Relaxed point defects in AgCd2GaS4 (Pmn21)

Each is one defect in a periodic cell, named by the atoms that it adds and removes. Nearby atoms may have rearranged, and its site needn't be the most stable one. Unless it was free, the lattice is the bulk crystal's, which may come from another functional.

Cd in place of one Ag atom (Ag5Cd13Ga6S24, charge +1), relaxed in r2SCAN:
48
Lattice="0 6.9257 -6.6309 8.1777 0 -6.6309 -8.1777 -6.9257 -6.6309" pbc="T T T"
Ga 0.004 -1.203 -16.58
Cd 2.035 2.282 -16.554
S -1.888 -2.241 -15.849
S -0.004 0.95 -15.847
Cd -0.005 -5.84 -13.256
Cd -2.057 -2.196 -13.312
Cd 2.065 -2.21 -13.319
Ag -0.016 1.096 -13.282
Ga -4.085 1.194 -13.278
Ga 4.079 1.21 -13.268
Cd 6.08 4.627 -13.32
S -2.174 -4.676 -12.525
S -4.111 -0.951 -12.504
S -2.209 2.242 -12.535
S 2.177 2.23 -12.532
S 0.008 -1.244 -12.232
Cd -6.129 -4.651 -9.979
Ga 0.005 -1.208 -9.951
Ag -4.062 -1.088 -9.955
Ag 4.107 -1.094 -9.967
Cd -2.026 2.243 -9.992
Cd 2.019 2.245 -9.994
Cd 6.122 2.265 -9.998
Ag 4.117 5.826 -9.974
Cd -2.034 -4.651 -9.939
S -6.273 -2.223 -9.231
S -1.899 -2.23 -9.205
S 1.912 -2.213 -9.209
S -0.003 0.947 -9.194
S -1.903 4.679 -9.215
S 1.923 4.688 -9.224
S -4.101 -5.699 -8.918
S -4.089 1.242 -8.914
S 4.087 1.242 -8.919
Cd 2.054 -2.262 -6.663
Cd -2.052 -2.241 -6.661
Ag 0.01 1.097 -6.657
Ga 4.08 1.185 -6.656
Cd 2.093 4.624 -6.699
S -6.013 -4.685 -5.886
S 4.093 -0.953 -5.881
S -4.091 -0.947 -5.878
S -2.18 2.221 -5.895
S 2.201 2.221 -5.881
S 0.011 -1.228 -5.583
S 0.005 5.672 -5.631
Ga 0.007 -1.256 -3.317
S -0.002 0.944 -2.546

Cd in place of one Ga atom (Ag6Cd13Ga5S24, charge -1), loosely relaxed in r2SCAN:
48
Lattice="0 6.9257 -6.6309 8.1777 0 -6.6309 -8.1777 -6.9257 -6.6309" pbc="T T T"
Ga -0.009 -1.225 -16.591
Cd 2.073 2.23 -16.589
S -1.916 -2.259 -15.887
S -0.005 0.94 -15.886
Ag -0.003 -5.83 -13.278
Cd -2.049 -2.264 -13.34
Cd 2.071 -2.276 -13.33
Ag -0.026 1.138 -13.333
Ga -4.096 1.194 -13.251
Ga 4.069 1.19 -13.254
Cd 6.108 4.677 -13.301
S -2.187 -4.693 -12.532
S -4.094 -0.974 -12.527
S -2.206 2.216 -12.486
S 2.175 2.203 -12.492
S 0.011 -1.231 -12.448
Cd -6.133 -4.678 -9.965
Cd -2.061 -4.685 -9.977
Ag -4.119 -1.117 -9.992
Cd 6.143 2.237 -9.988
Cd 2.009 2.299 -9.955
Ag 4.125 5.834 -9.984
Cd 0.009 -1.204 -9.934
Ag 4.129 -1.056 -9.942
Cd -2.038 2.296 -9.945
S -6.293 -2.253 -9.247
S -1.886 4.735 -9.199
S 1.935 4.746 -9.211
S -2.098 -2.346 -9.135
S 2.114 -2.34 -9.139
S -0.008 1.168 -9.08
S -4.11 -5.723 -8.894
S -4.065 1.187 -8.893
S 4.077 1.277 -8.901
Cd 2.078 -2.302 -6.652
Cd 2.057 4.655 -6.673
Cd -2.091 -2.282 -6.647
Ag -0.015 1.117 -6.567
Ga 4.092 1.214 -6.631
S -5.991 -4.71 -5.887
S 4.087 -0.939 -5.877
S 2.202 2.237 -5.868
S -2.222 2.253 -5.883
S -4.105 -0.954 -5.848
S 0.008 -1.263 -5.596
S 0.002 5.672 -5.611
Ga 0.02 -1.204 -3.324
S 0 0.957 -2.569

Ga in place of one S atom (Ag6Cd12Ga7S23, charge +1), relaxed in r2SCAN:
48
Lattice="0 6.9257 -6.6309 8.1777 0 -6.6309 -8.1777 -6.9257 -6.6309" pbc="T T T"
Ga 0.027 -1.215 -16.737
Cd 2.038 2.335 -16.603
S -1.899 -2.26 -16.106
S -0.006 0.94 -15.952
Cd -2.049 -2.317 -13.643
Cd 2.03 -2.331 -13.614
Ag -0.022 1.259 -13.458
Ag 0.023 -5.758 -13.261
Ga 4.018 1.121 -13.261
Ga -4.05 1.194 -13.263
Cd 6.114 4.635 -13.294
S -2.161 -4.616 -12.555
S -3.938 -0.974 -12.548
S 3.917 -1.036 -12.478
S 2.096 2.112 -12.454
S -2.127 2.126 -12.42
Ga -0.01 -1.039 -12.182
Cd -6.13 -4.749 -10.003
Cd -2.032 -4.576 -10.005
Ag -3.942 -1.113 -9.995
Cd 6.166 2.167 -10.04
Ag 4.064 5.909 -9.988
Ag 4.048 -1.119 -9.905
Cd 1.999 2.263 -9.871
Ga -0.025 -1.065 -9.762
Cd -2.03 2.234 -9.826
S -6.224 -2.241 -9.458
S -1.932 4.694 -9.201
S 1.941 4.713 -9.195
S 1.877 -2.213 -9.107
S -1.888 -2.234 -9.039
S -4.042 -5.652 -8.895
S -0.002 1.057 -8.922
S -4.156 1.196 -8.903
S 4.104 1.243 -8.919
Ga 4.116 1.197 -6.652
Cd 2.053 -2.312 -6.576
Cd 2.146 4.653 -6.649
Cd -2.123 -2.308 -6.506
Ag 0.002 1.088 -6.392
S -5.944 -4.645 -5.897
S 4.097 -0.956 -5.888
S -2.28 2.19 -5.923
S 2.237 2.228 -5.894
S 0.045 5.701 -5.735
S -0.017 -1.298 -5.533
Ga 0.005 -1.237 -3.26
S 0.013 0.939 -2.545

Ga in place of one S atom (Ag6Cd12Ga7S23, charge +3), relaxed in r2SCAN:
48
Lattice="0 6.9257 -6.6309 8.1777 0 -6.6309 -8.1777 -6.9257 -6.6309" pbc="T T T"
Cd 2.078 1.539 -16.85
Ga -0.07 -1.272 -16.562
S -1.996 -2.289 -15.907
S -0.075 0.911 -15.838
Cd -2.143 -2.233 -13.382
Ag -0.041 -5.87 -13.287
Cd 2.008 -2.331 -13.288
Ag -0.084 1.079 -13.342
Ga -4.096 1.188 -13.349
Ga 4.072 1.24 -13.273
Cd 6.198 4.584 -13.114
S -2.173 -4.657 -12.597
S -2.206 2.233 -12.572
S -4.113 -0.929 -12.495
S 2.112 2.118 -12.52
Cd 2.08 4.57 -12.42
S -0.052 -1.244 -12.272
Ag 4.828 -1.158 -10.407
Ga -0.572 -0.989 -10.165
Cd -2.071 -4.726 -10.08
Cd -2.008 2.304 -10.069
Ag 4.048 5.792 -10.083
Cd -6.139 -4.631 -9.958
Ag -4.213 -0.972 -9.955
Cd 1.956 2.161 -9.98
Cd 6.169 2.196 -9.946
S 1.918 4.631 -9.272
S -2.07 -2.292 -9.241
S -6.318 -2.216 -9.175
S -0.063 0.884 -9.118
S -4.098 -5.749 -8.985
S -1.776 4.607 -9.041
S 4.011 1.148 -8.909
S -4.035 1.372 -8.902
Ga 2.957 -1.198 -8.573
Cd -2.073 -2.291 -6.702
Cd 2.071 4.686 -6.691
Ag 0.005 1.116 -6.576
Ga 4.069 1.338 -6.604
S 4.107 -0.927 -6.072
S -6.004 -4.733 -5.962
S -4.154 -0.958 -6.005
S 2.15 2.26 -5.888
S -2.211 2.172 -5.842
S -0.084 -1.208 -5.551
S 0.043 5.697 -5.57
Ga 0.021 -1.185 -3.265
S 0.022 0.948 -2.538

Ga in place of one S atom (Ag6Cd12Ga7S23, charge -1), relaxed in r2SCAN:
48
Lattice="0 6.9257 -6.6309 8.1777 0 -6.6309 -8.1777 -6.9257 -6.6309" pbc="T T T"
Ga -0.015 -1.257 -16.659
Cd 2.062 2.307 -16.679
S -1.928 -2.277 -15.953
S -0.008 0.949 -15.992
Cd 2.115 -1.87 -13.472
Ag 0.058 1.253 -13.508
Cd -2.161 -2.023 -13.344
Ga -4.153 1.221 -13.251
Cd 6.082 4.685 -13.307
Ag 0.064 -5.657 -13.214
Ga 4.146 1.148 -13.249
S -2.235 -4.589 -12.604
S -4.321 -0.912 -12.502
S -2.128 2.046 -12.461
S 2.198 2.107 -12.455
Ga -0.024 -1.193 -12.356
Cd -2.06 -4.606 -10.073
Ag -3.931 -1.158 -9.981
Ga 0.026 -1.17 -9.976
Ag 4.008 -1.17 -9.954
Cd 6.151 2.211 -9.961
Cd -6.147 -4.711 -9.942
Cd -2.011 2.181 -9.896
Cd 1.992 2.194 -9.899
Ag 4.09 5.843 -9.944
S -6.236 -2.24 -9.408
S -1.923 4.646 -9.216
S 1.92 4.65 -9.19
S -1.861 -2.284 -9.085
S 1.903 -2.278 -9.08
S -0.005 0.957 -9.01
S -4.06 -5.684 -8.901
S -4.127 1.195 -8.897
S 4.087 1.185 -8.913
Cd -1.953 -2.426 -6.589
Cd 2.117 -2.369 -6.586
Ga 4.089 1.207 -6.635
Cd 1.936 4.599 -6.644
Ag -0.032 1.037 -6.481
S -5.929 -4.45 -5.951
S 4.075 -0.944 -5.853
S 2.175 2.19 -5.866
S -2.194 2.269 -5.883
S -3.888 -0.978 -5.848
S -0.066 5.78 -5.679
S 0.068 -1.321 -5.533
Ga 0.007 -1.266 -3.27
S -0.001 0.901 -2.53

Ga in place of one S atom (Ag6Cd12Ga7S23, charge -3), relaxed in r2SCAN:
48
Lattice="0 6.9257 -6.6309 8.1777 0 -6.6309 -8.1777 -6.9257 -6.6309" pbc="T T T"
Ga 0.038 -1.331 -16.6
Cd 1.748 2.475 -16.357
S -1.914 -2.351 -15.944
S -0.115 0.797 -15.823
Cd -1.943 -2.29 -13.4
Ga 4.114 1.183 -13.362
Ag 0.022 -5.817 -13.338
Ag 0.029 1.087 -13.298
Ga -4.1 1.186 -13.336
Cd 6.102 4.738 -13.307
S -2.155 -4.703 -12.557
S -4.015 -1.005 -12.611
S -2.199 2.241 -12.581
S 2.245 2.086 -12.395
S -0.017 -1.216 -12.28
Cd 2.272 -2.365 -11.856
Ag 4.166 -1.003 -10.108
Cd 6.161 2.165 -10.089
Cd -1.947 -4.615 -10.009
Ag -4.32 -1.1 -10.048
Cd -2.28 2.443 -10.039
Cd -6.104 -4.55 -9.931
Ga -0.065 -1.169 -9.915
Cd 1.912 2.122 -9.877
Ag 4.126 5.812 -9.92
S -2.102 -2.192 -9.333
Ga 2.039 -1.956 -9.204
S -0.289 1.133 -9.237
S 1.936 4.643 -9.221
S -4.052 -5.688 -8.986
S -6.337 -2.244 -9.042
S -4.218 1.237 -8.982
S 4.104 1.346 -8.876
Cd 2.164 -2.48 -6.785
Cd -1.899 -2.292 -6.827
Ag 0.001 1.006 -6.714
Cd 2.102 4.633 -6.676
Ga 4.11 1.186 -6.613
S -3.876 -0.947 -6.072
S -2.177 2.279 -5.989
S -5.977 -4.861 -5.904
S 2.191 2.201 -5.88
S 4.115 -0.929 -5.799
S 0.116 -1.306 -5.61
S 0.041 5.656 -5.635
Ga 0.061 -1.223 -3.355
S -1.875 -2.108 -2.574
S 0.048 0.952 -2.634

Ga in place of one S atom (Ag6Cd12Ga7S23, charge +2, atomic moments summing to 0.6 μB), relaxed in r2SCAN:
48
Lattice="0 6.9257 -6.6309 8.1777 0 -6.6309 -8.1777 -6.9257 -6.6309" pbc="T T T"
Cd 2.046 1.494 -16.842
Ga -0.061 -1.324 -16.556
S -1.939 -2.388 -15.828
S -0.112 0.868 -15.84
Ag -0.051 -5.904 -13.272
Cd -2.121 -2.25 -13.301
Cd 1.987 -2.312 -13.329
Ga -4.096 1.209 -13.326
Ag -0.057 1.173 -13.334
Ga 4.053 1.209 -13.252
Cd 6.157 4.592 -13.181
S -2.2 -4.687 -12.601
S -2.218 2.273 -12.577
S -4.113 -0.923 -12.496
S 2.142 2.218 -12.543
S -0.029 -1.18 -12.352
Ag 4.665 -1.015 -10.255
Cd -2.055 -4.641 -10.066
Ga -0.05 -1.094 -10.122
Cd -2.057 2.288 -10.081
Cd -6.199 -4.678 -9.958
Ag -4.074 -1.008 -9.956
Cd 6.063 2.124 -9.957
Cd 1.937 2.358 -10.013
Ag 4.169 5.841 -9.807
S -1.844 -2.209 -9.282
S -6.261 -2.231 -9.225
S -0.047 0.999 -9.173
S 1.95 4.72 -9.177
S -1.813 4.606 -9.092
S -4.093 -5.641 -8.95
Ga 2.255 -1.114 -8.863
S 3.845 1.01 -8.877
S -4.067 1.336 -8.892
Cd -2.045 -2.246 -6.752
Ag -0.009 1.017 -6.633
Cd 2.072 4.623 -6.623
Ga 4.06 1.177 -6.539
Cd 2.195 -2.239 -6.354
S -4.145 -0.988 -5.964
S -6.02 -4.729 -5.942
S -2.211 2.153 -5.855
S 2.146 2.186 -5.874
S 4.221 -0.933 -5.715
S -0.01 -1.298 -5.556
S 0.03 5.649 -5.562
Ga 0.036 -1.224 -3.275
S -0.047 0.922 -2.54

Ga in place of one S atom (Ag6Cd12Ga7S23, charge -2, atomic moments summing to 0.5 μB), relaxed in r2SCAN:
48
Lattice="0 6.9257 -6.6309 8.1777 0 -6.6309 -8.1777 -6.9257 -6.6309" pbc="T T T"
Ga 0.055 -1.272 -16.574
Cd 2.07 2.278 -16.601
S -1.91 -2.287 -15.91
S -0.011 0.919 -15.906
Ag -0.052 -5.875 -13.359
Cd -1.981 -2.27 -13.373
Ag 0.016 1.13 -13.382
Ga -4.088 1.191 -13.339
Ga 4.093 1.194 -13.296
Cd 6.106 4.701 -13.25
S -2.189 -4.696 -12.581
S -4.042 -0.983 -12.59
S -2.205 2.248 -12.57
S 2.212 2.128 -12.423
S -0.052 -1.147 -12.292
Cd 2.189 -2.346 -11.977
Ag 4.191 -1.097 -10.092
Cd -1.971 -4.616 -10.033
Ag -4.306 -1.181 -10.037
Cd 6.11 2.208 -10.01
Cd -2.192 2.42 -10.033
Cd -6.131 -4.523 -9.927
Ga -0.055 -1.104 -9.936
Cd 1.943 2.205 -9.902
Ag 4.124 5.848 -9.903
S -2.048 -2.195 -9.325
Ga 1.969 -2.136 -9.236
S -0.207 1.125 -9.204
S 1.93 4.687 -9.214
S -1.861 4.776 -9.154
S -4.057 -5.652 -8.981
S -6.346 -2.223 -8.995
S -4.077 1.156 -8.934
S 4.055 1.207 -8.898
Cd 2.168 -2.397 -6.764
Cd -1.934 -2.286 -6.817
Ag -0.013 1.019 -6.668
Cd 2.088 4.642 -6.673
Ga 4.074 1.179 -6.612
S -6.02 -4.86 -5.988
S -3.931 -0.96 -6.018
S 2.176 2.214 -5.873
S -2.191 2.252 -5.92
S 4.108 -0.935 -5.791
S 0.082 -1.308 -5.603
S 0.038 5.655 -5.606
Ga 0.039 -1.204 -3.351
S 0.022 0.967 -2.638

Ga in place of one Ag atom (Ag5Cd12Ga7S24, charge +2), loosely relaxed in r2SCAN:
48
Lattice="0 6.9257 -6.6309 8.1777 0 -6.6309 -8.1777 -6.9257 -6.6309" pbc="T T T"
Ga 0.003 -1.139 -16.581
Cd 2.011 2.294 -16.557
S -1.873 -2.231 -15.898
S -0.007 0.974 -15.792
Cd -2.009 -2.191 -13.355
Cd 2.021 -2.194 -13.371
Ga 0.002 -5.892 -13.278
Ga -4.133 1.146 -13.314
Ga 4.07 1.21 -13.268
Cd 6.067 4.604 -13.327
Ag -0.075 1.15 -13.215
S -1.948 -4.778 -12.596
S -4.087 -0.983 -12.511
S 2.169 2.242 -12.534
S -2.32 2.267 -12.526
S 0.006 -1.22 -12.229
Cd -6.137 -4.649 -9.955
Ag -4.042 -1.067 -9.951
Ag 4.099 -1.093 -9.997
Cd -2.033 2.219 -9.988
Cd 2.021 2.221 -9.999
Cd 6.133 2.261 -9.986
Ag 4.111 5.819 -9.974
Cd -2.007 -4.637 -9.938
Ga 0.006 -1.206 -9.943
S -6.282 -2.206 -9.293
S -1.9 -2.231 -9.202
S 1.914 -2.212 -9.211
S -0.004 0.947 -9.179
S -1.925 4.665 -9.212
S 1.936 4.668 -9.216
S -4.099 -5.701 -8.946
S 4.107 1.234 -8.919
S -4.112 1.255 -8.918
Cd 2.022 -2.247 -6.653
Ga 4.143 1.141 -6.669
Cd 2.109 4.619 -6.705
Cd -2.042 -2.215 -6.646
Ag 0.068 1.122 -6.646
S -6.223 -4.788 -5.972
S -4.122 -0.963 -5.904
S 4.1 -0.971 -5.875
S -2.157 2.207 -5.88
S 2.292 2.23 -5.853
S 0.005 5.849 -5.706
S 0.004 -1.18 -5.517
Ga 0.004 -1.303 -3.255
S 0.006 0.933 -2.343

Ga in place of one Ag atom (Ag5Cd12Ga7S24, charge +1, atomic moments summing to 0.7 μB), relaxed in r2SCAN:
48
Lattice="0 6.9257 -6.6309 8.1777 0 -6.6309 -8.1777 -6.9257 -6.6309" pbc="T T T"
Ga 0.009 -1.187 -16.603
Cd 2.046 2.282 -16.587
S -1.876 -2.245 -15.876
S 0.002 0.959 -15.862
Cd -2.042 -2.229 -13.33
Cd 2.061 -2.226 -13.34
Ag -0.001 1.088 -13.295
Ga -4.024 1.191 -13.299
Ga 4.083 1.214 -13.265
Cd 6.071 4.641 -13.315
Ga -0.006 -5.775 -13.185
S -2.225 -4.705 -12.544
S -4.078 -0.954 -12.517
S -2.16 2.246 -12.54
S 2.175 2.225 -12.536
S 0.011 -1.255 -12.237
Cd -2.029 -4.642 -9.968
Ga 0.004 -1.216 -9.953
Ag -4.048 -1.075 -9.97
Ag 4.097 -1.093 -9.983
Cd -2.021 2.233 -9.994
Cd 2.017 2.234 -10.002
Cd 6.145 2.234 -9.953
Ag 4.121 5.82 -9.981
Cd -6.154 -4.67 -9.942
S -6.27 -2.218 -9.261
S -1.899 -2.233 -9.202
S 1.909 -2.224 -9.212
S -0.002 0.937 -9.191
S -1.917 4.668 -9.21
S 1.927 4.674 -9.222
S -4.085 -5.702 -8.939
S -4.086 1.248 -8.913
S 4.071 1.235 -8.913
Cd 2.027 -2.27 -6.664
Cd -2.044 -2.231 -6.654
Ag -0.011 1.113 -6.654
Cd 2.097 4.65 -6.696
Ga 4.014 1.18 -6.646
S -5.96 -4.71 -5.915
S -4.097 -0.951 -5.891
S 4.062 -0.962 -5.884
S -2.187 2.234 -5.862
S 2.151 2.242 -5.857
S 0.001 5.777 -5.681
S 0.008 -1.206 -5.558
Ga 0.003 -1.273 -3.288
S 0.001 0.905 -2.412

Ga in place of one Cd atom (Ag6Cd11Ga7S24, charge +1), relaxed in r2SCAN:
48
Lattice="0 6.9257 -6.6309 8.1777 0 -6.6309 -8.1777 -6.9257 -6.6309" pbc="T T T"
Ga 0.082 -1.217 -16.599
Ga 2.039 2.262 -16.583
S -1.861 -2.177 -15.859
S 0.169 1.055 -15.913
Ag 0.028 -5.805 -13.264
Cd -2.075 -2.277 -13.319
Cd 2.046 -2.285 -13.253
Ag -0.004 1.105 -13.335
Ga 4.012 1.236 -13.26
Cd 6.125 4.682 -13.295
Ga -4.065 1.189 -13.19
S -2.188 -4.699 -12.519
S -4.092 -0.967 -12.485
S -2.166 2.243 -12.525
S 2.134 2.234 -12.493
S -0.013 -1.235 -12.257
Cd -6.15 -4.691 -9.993
Cd -2.044 -4.657 -9.974
Ga -0.025 -1.269 -9.991
Ag 4.098 -1.134 -9.97
Cd -2.001 2.234 -9.989
Cd 6.146 2.284 -10.009
Ag 4.109 5.881 -9.968
Ag -4.086 -1.057 -9.94
Cd 2.019 2.256 -9.932
S 1.896 -2.431 -9.281
S -6.237 -2.254 -9.169
S -1.928 -2.237 -9.2
S 0.005 0.873 -9.187
S -1.89 4.66 -9.212
S 1.923 4.704 -9.223
S -4.259 1.352 -8.985
S 4.094 1.209 -8.93
S -4.098 -5.653 -8.838
Cd 2.065 -2.281 -6.661
Cd 2.063 4.658 -6.684
Cd -2.05 -2.233 -6.648
Ag -0.006 1.109 -6.635
Ga 4.084 1.204 -6.646
S 4.075 -0.956 -5.893
S -4.111 -0.936 -5.914
S -2.228 2.231 -5.945
S 2.187 2.231 -5.899
S -5.978 -4.71 -5.644
S 0.021 -1.235 -5.601
S 0.026 5.694 -5.601
Ga 0.008 -1.21 -3.317
S -0.012 0.957 -2.55

Ga in place of one Cd atom (Ag6Cd11Ga7S24, charge -1), relaxed in r2SCAN:
48
Lattice="0 6.9257 -6.6309 8.1777 0 -6.6309 -8.1777 -6.9257 -6.6309" pbc="T T T"
Ga -0.007 -1.347 -16.539
S -1.897 -2.407 -15.823
S -0.036 0.718 -15.697
Ga -4.037 1.169 -13.363
Ga 4.016 1.239 -13.372
Cd 2.085 -2.371 -13.305
Cd -1.987 -2.291 -13.274
Cd 6.142 4.653 -13.293
Ag 0.076 -5.835 -13.224
Ag 0.014 1.031 -13.197
S -2.172 2.24 -12.562
S -2.141 -4.725 -12.508
S -4.03 -0.979 -12.529
S 2.167 2.249 -12.474
S 0.074 -1.306 -12.167
Ag 4.21 -0.992 -10.084
Cd 6.153 2.143 -10.059
Cd -6.102 -4.726 -9.961
Cd -1.854 -4.711 -9.964
Ga 1.56 -4.303 -10.027
Cd -2.27 2.28 -10.016
Ga 0.031 -1.14 -9.881
Ag -4.067 -0.935 -9.949
Cd 1.964 2.216 -9.926
Ag 4.169 5.742 -9.912
S -6.215 -2.294 -9.227
S -1.89 -2.227 -9.237
S -0.18 1.058 -9.243
S -1.916 4.703 -9.202
S 1.911 4.676 -9.193
S -3.997 -5.73 -9.005
S 2.017 -1.74 -9.029
S -4.405 1.409 -8.996
S 4.082 1.305 -8.89
Cd -2.053 -2.257 -6.699
Ag 0.016 1.08 -6.707
Cd 2.071 -2.239 -6.585
Ga 4.123 1.186 -6.618
Cd 2.1 4.643 -6.639
S -4.105 -0.93 -5.977
S -2.221 2.203 -5.966
S -5.886 -4.775 -5.924
S 2.201 2.194 -5.888
S 4.139 -0.961 -5.833
S -0.017 -1.23 -5.567
S 0.027 5.631 -5.572
Ga 0.008 -1.231 -3.296
S 0.018 0.924 -2.545

One Ag vacancy (Ag11Cd24Ga12S48, charge -1), relaxed in r2SCAN:
95
Lattice="8.1777 6.9257 -6.6309 -8.1777 6.9257 -6.6309 0 13.8514 6.6309" pbc="T T T"
S -0.001 12.786 -12.243
Ga 0 12.648 -10
Ga 0 19.543 -9.971
S -1.898 11.612 -9.219
S 1.9 11.616 -9.222
S 0 14.788 -9.174
S -0.001 21.695 -9.195
Ag -0.006 8.007 -6.654
Cd -6.112 11.522 -6.653
Cd 6.107 11.521 -6.651
Cd -2.069 11.604 -6.676
Cd 2.064 11.602 -6.679
Cd -2.069 18.524 -6.679
Cd 2.065 18.523 -6.682
Ga -4.101 8.165 -6.625
Ga 4.092 8.165 -6.625
Ag -0.005 14.949 -6.644
Ga -4.093 15.068 -6.644
Ga 4.087 15.068 -6.644
Ag -0.003 21.884 -6.641
S -6.026 9.104 -5.95
S 6.017 9.104 -5.949
S -2.169 9.175 -5.9
S 2.161 9.173 -5.9
S -4.1 12.915 -5.884
S 4.095 12.915 -5.886
S -2.194 16.097 -5.886
S 2.186 16.095 -5.888
S -2.185 23.055 -5.902
S 2.18 23.054 -5.902
S -0.001 12.61 -5.598
S -0.001 19.53 -5.609
Cd 6.168 9.147 -3.438
Cd -6.17 9.151 -3.438
Cd -2.027 9.161 -3.358
Cd 2.023 9.163 -3.357
Cd -2.032 23.038 -3.356
Cd 2.028 23.041 -3.355
Ga -0.001 5.678 -3.309
Ag -4.079 5.836 -3.333
Ag 4.093 5.837 -3.334
Ga 0.001 12.622 -3.323
Ag -4.087 12.75 -3.332
Ag 4.104 12.748 -3.335
Cd -6.161 16.112 -3.338
Cd -2.027 16.095 -3.343
Cd 2.024 16.097 -3.344
Cd 6.157 16.109 -3.339
Ga 0 19.554 -3.327
Ag -4.089 19.689 -3.312
Ag 4.101 19.689 -3.312
S -1.91 4.664 -2.578
S 1.911 4.669 -2.582
S -0.001 7.843 -2.563
S -6.278 11.587 -2.592
S -1.902 11.598 -2.572
S 1.906 11.602 -2.576
S 6.281 11.582 -2.588
S 0 14.774 -2.555
S -6.275 18.533 -2.568
S -1.899 18.526 -2.572
S 1.9 18.529 -2.575
S 6.276 18.529 -2.566
S -0.001 21.708 -2.575
S -4.104 8.185 -2.291
S 4.099 8.186 -2.29
S -4.093 15.093 -2.277
S 4.089 15.092 -2.277
S -4.081 22.035 -2.284
S 4.077 22.035 -2.285
Ag -0.005 8.01 -0.013
Cd -2.07 11.609 -0.024
Cd 2.065 11.608 -0.026
Ag -0.004 14.945 -0.002
Ga -4.093 15.093 0.009
Ga 4.089 15.093 0.008
Cd -2.077 18.517 -0.018
Cd 2.07 18.515 -0.021
Cd -6.185 18.599 -0.003
Cd 6.179 18.6 -0.001
S -2.191 9.171 0.74
S 2.184 9.17 0.739
S -4.086 19.847 0.749
S 4.078 19.846 0.748
S -4.102 12.93 0.76
S 4.096 12.93 0.76
S -2.187 16.091 0.769
S 2.18 16.089 0.768
S -0.002 5.671 1.015
S -0.001 12.603 1.037
S -0.002 19.52 1.035
Ga 0 12.666 3.333
Cd -1.958 16.042 3.341
Cd 1.955 16.046 3.342
S 0 14.733 4.214
